Relaxed structures from a DFT study of the gas-phase reaction Al(CH3CH(CH3)O)(CH3)2 + SiH(NH2)3 → AlH(CH3CH(CH3)O)(CH3) + Si(CH3)(NH2)3; second reactant: a molecular model of a hydride on nitride, surface modeled: silicon nitride

They can include metastable forms and fragments. Learned potentials proposed many of the starting structures.

A free molecule (1 C, 9 H, 3 N and 1 Si atoms, singlet), relaxed in ωB97X-D3(BJ):
14
pbc="F F F"
C -1.379 0.86 -0.471
H -1.114 1.848 -0.878
H -1.93 0.312 -1.254
H -2.065 1.01 0.377
Si 0.149 -0.069 0.068
N -0.428 -1.526 0.788
H 0.221 -2.193 1.177
H -1.247 -1.986 0.422
N 1.172 -0.114 -1.321
H 2.08 -0.55 -1.272
H 0.776 -0.199 -2.243
N 1.152 0.611 1.286
H 1.756 1.389 1.073
H 0.857 0.608 2.249

The products' complex (1 Al, 5 C, 20 H, 3 N, 1 O and 1 Si atoms, singlet), relaxed in ωB97X-D3(BJ):
31
pbc="F F F"
Al 0.059 -1.093 1.24
C 1.39 -1.587 2.599
H 0.957 -1.669 3.612
H 2.218 -0.857 2.652
H 1.85 -2.565 2.374
C -2.268 1.07 -0.49
H -3.193 0.898 0.084
H -1.913 0.095 -0.852
H -2.518 1.695 -1.361
C 1.427 -2.588 -1.518
H 2.482 -2.282 -1.424
H 1.309 -3.176 -2.442
H 1.183 -3.242 -0.664
C 0.526 -1.354 -1.52
H -0.526 -1.703 -1.6
C 0.813 -0.44 -2.709
H 0.669 -0.968 -3.665
H 1.855 -0.081 -2.664
H 0.147 0.436 -2.691
O 0.688 -0.622 -0.325
N -0.609 0.712 1.868
H 0.095 1.1 2.492
H -1.435 0.53 2.434
Si -0.971 1.895 0.547
H -1.302 -1.946 1.128
N 0.58 2.251 -0.053
H 0.732 3.091 -0.589
H 1.112 1.456 -0.391
N -1.636 3.349 1.151
H -2.623 3.545 1.144
H -1.099 4.05 1.633
